Relaxed surfaces of Zn2Ga2O5 (R3m)

Miller indices refer to the conventional cell with roughly a = 3.2 Å, c = 34.1 Å. A slab's termination, or an adsorbate's site, needn't be the most stable one. Unless it was free, the lattice is the bulk crystal's, which may come from another functional.

A (11-20) slab (14 Ga, 35 O and 14 Zn atoms), relaxed in r2SCAN:
63
Lattice="5.5016 0 0 1.8339 11.2117 0 0 0 23.469" pbc="T T F"
O 5.676 2.678 6.73
O 3.566 4.521 6.714
O 3.638 0.779 6.757
Ga 3.868 2.661 6.89
Zn 5.193 5.429 7.078
Zn 7.135 11.126 7.075
O 5.196 7.363 7.217
O 2.026 9.225 7.209
Ga 3.631 8.329 7.538
Zn 2.769 0.162 8.441
Ga 0.938 2.689 8.367
O 0.867 4.743 8.435
Zn 2.744 5.223 8.401
O 0.895 0.664 8.48
O 2.798 2.675 8.495
Ga 6.397 8.268 8.638
O 2.681 7.226 8.758
O 4.637 9.372 8.764
Zn 0.048 0.018 10.138
O 3.706 0.705 10.108
Ga 3.727 2.695 10.103
O 5.595 2.718 10.074
O 3.679 4.691 10.077
Zn 5.536 5.348 10.124
O 5.494 7.335 10.207
O 1.851 9.251 10.213
Ga 3.667 8.29 10.291
Zn 2.808 0.059 11.734
O 0.95 0.712 11.734
Ga 0.961 2.698 11.734
O 2.825 2.713 11.734
O 0.938 4.697 11.734
Zn 2.807 5.311 11.734
O 2.776 7.295 11.734
Ga 6.423 8.296 11.734
O 4.581 9.288 11.734
Ga 3.667 8.29 13.178
Zn 0.048 0.018 13.331
Zn 5.536 5.348 13.345
O 5.494 7.335 13.262
O 1.851 9.251 13.256
O 3.706 0.705 13.361
Ga 3.727 2.695 13.366
O 5.595 2.718 13.395
O 3.679 4.691 13.392
O 2.681 7.226 14.711
O 4.637 9.372 14.705
Ga 6.397 8.268 14.831
Zn 2.769 0.162 15.028
O 0.895 0.664 14.989
O 2.798 2.675 14.974
O 0.867 4.743 15.034
Ga 0.938 2.689 15.102
Zn 2.744 5.223 15.068
Ga 3.631 8.329 15.931
O 5.196 7.363 16.252
O 2.026 9.225 16.26
Zn 5.193 5.429 16.391
Zn 7.135 11.126 16.394
Ga 3.868 2.661 16.579
O 3.638 0.779 16.712
O 5.676 2.678 16.739
O 3.566 4.521 16.755

A (01-12) slab (8 Ga, 20 O and 8 Zn atoms), relaxed in r2SCAN with the first 16 atoms held:
36
Lattice="3.1763 0 0 0 11.3607 0 0 0 24.0631" pbc="T T F"
Ga 1.588 1.911 10.007
O 0 8.53 10.161
O 1.588 3.888 10.331
Zn 0 10.471 10.478
O 0 1.766 10.913
Ga 1.588 7.441 10.912
Zn 0 4.415 11.346
O 0 6.357 11.664
O 0 10.855 12.399
Ga 0 1.467 12.722
O 1.588 8.086 12.876
O 0 3.444 13.045
Zn 1.588 10.027 13.193
O 1.588 1.322 13.627
Ga 0 6.997 13.627
Zn 1.588 3.971 14.061
O 0 0.544 6.791
Ga 0 2.328 7.278
O 0 4.185 7.351
Zn 1.588 10.983 7.524
O 1.588 8.955 7.672
O 1.588 2.211 8.234
Ga 0 8.039 8.333
Zn 1.588 4.766 8.379
O 1.588 6.721 8.981
O 1.588 11.277 9.659
O 1.588 5.917 14.338
O 1.588 10.383 15.17
Ga 1.588 1.036 15.552
O 0 7.687 15.621
Zn 0 9.602 15.715
O 1.588 3.101 15.847
Ga 1.588 6.433 16.162
O 0 0.913 16.421
Zn 0 3.669 16.636
O 0 5.573 16.939

A (10-11) slab (16 Ga, 40 O and 16 Zn atoms), relaxed in r2SCAN with the first 26 atoms held:
72
Lattice="6.3527 0 0 -1.5882 11.2492 0 0 0 24.9065" pbc="T T F"
Ga 1.588 8.636 10.864
Ga 4.764 8.636 10.864
O 1.588 5.048 11.157
O 4.764 5.048 11.157
Ga 1.588 3.052 11.32
Ga 4.764 3.052 11.32
O 1.588 1.059 11.483
O 4.764 1.059 11.483
O 0 7.766 11.855
O 3.176 7.766 11.855
Zn 0 5.805 12.015
Zn 3.176 5.805 12.015
O 0 3.129 12.234
O 3.176 3.129 12.234
Zn 0 0.447 12.453
Zn 3.176 0.447 12.453
O 1.588 9.736 12.614
O 4.764 9.736 12.614
Ga 0 8.86 13.605
Ga 3.176 8.86 13.605
O 0 5.272 13.899
O 3.176 5.272 13.899
Ga 0 3.276 14.062
Ga 3.176 3.276 14.062
O 0 1.283 14.225
O 3.176 1.283 14.225
Zn 4.857 0.463 7.19
O -0.201 1.758 7.161
O 0 9.375 7.248
O 3.172 9.742 7.362
Ga 1.549 9.108 8.111
Ga 4.8 9.148 8.114
O 3.283 1.064 8.224
Ga -0.04 3.101 8.34
O 0.002 4.914 8.344
O 3.172 4.709 8.387
Ga 3.19 2.9 8.589
Zn 1.607 5.648 9.168
Zn 4.747 5.643 9.186
O 1.666 7.629 9.252
O 4.718 7.676 9.265
O 1.491 2.639 9.435
O 4.846 2.749 9.501
Zn 1.671 0.382 9.623
O 4.77 10.32 9.68
Zn 4.638 0.24 9.78
O 1.528 10.157 9.762
O 1.588 7.899 14.462
O 4.762 7.902 14.461
Zn 1.59 5.909 14.783
Zn 4.763 5.917 14.781
O 1.583 3.404 15.059
O 4.77 3.406 15.055
O 3.199 9.971 15.203
Zn 1.561 0.747 15.291
Zn 4.793 0.726 15.289
O 0.009 9.96 15.264
Ga 1.537 8.868 16.121
Ga 4.765 8.902 16.116
O 1.666 5.607 16.698
O 4.66 5.6 16.693
Ga 1.53 3.461 17.031
Ga 4.808 3.459 17.024
O -0.031 8.135 17.031
O 1.464 1.477 17.074
O 4.877 1.479 17.066
O 3.145 8.373 17.109
Zn 3.167 6.496 17.318
Zn -0.015 6.136 17.377
Zn 3.173 1.404 17.709
O -0.009 3.989 17.846
O 3.17 3.481 17.876

A (11-26) slab (14 Ga, 35 O and 14 Zn atoms), relaxed in r2SCAN with the first 25 atoms held:
63
Lattice="5.5016 0 0 1.8339 11.653 0 0 0 25.6457" pbc="T T F"
O 5.502 8.852 10.75
O 2.751 4.033 11.036
Ga 0.917 4.946 11.294
O 1.834 10.778 11.296
Ga 5.502 10.775 11.295
O 4.585 5.863 11.554
O 3.668 1.049 11.841
Zn 5.502 1.707 12.027
Zn 4.585 7.755 12.09
O 2.751 8.419 12.278
O 5.502 3.6 12.564
Ga 3.668 4.513 12.822
Ga 2.751 10.342 12.823
O 4.585 10.345 12.824
O 1.834 5.43 13.082
O 0.917 0.616 13.369
Zn 2.751 1.274 13.555
Zn 1.834 7.322 13.618
O 5.502 7.986 13.806
O 2.751 3.167 14.092
Ga 0.917 4.08 14.35
O 1.834 9.912 14.352
Ga 5.502 9.909 14.351
O 4.585 4.998 14.61
O 3.668 0.183 14.897
O 1.35 6.936 7.313
Zn 1.406 8.765 7.625
O 5.406 9.95 7.584
Ga 3.768 0.037 8.207
O 0.081 0.343 8.156
O 3.462 1.879 8.542
Ga 6.027 6.065 8.602
Zn 5.289 2.408 8.936
O 4.339 6.785 8.903
Zn 4.469 8.812 8.958
O 2.601 9.368 9.077
O 5.452 4.405 9.437
Ga 2.704 11.298 9.644
O 4.558 11.213 9.769
Ga 3.592 5.498 10.007
O 1.764 6.28 10.157
O 0.885 1.583 10.32
Zn 2.756 2.087 10.368
Zn 1.851 8.304 10.557
Zn 5.522 0.715 15.08
Zn 4.608 6.952 15.307
O 2.747 7.485 15.317
O 5.547 2.734 15.482
Ga 3.73 3.525 15.643
O 4.622 9.492 15.918
Ga 2.764 9.432 16.001
O 1.796 4.636 16.203
O 2.736 11.375 16.521
Zn 2.786 0.257 16.698
Zn 1.657 6.637 16.691
O 2.945 2.295 16.795
Ga 1.233 2.966 17.066
O 5.363 7.21 17.117
Ga 5.71 9.06 17.447
O 2.009 8.73 17.503
Zn 5.258 0.4 18.043
O 5.616 10.846 18.044
O 0.36 2.121 18.349
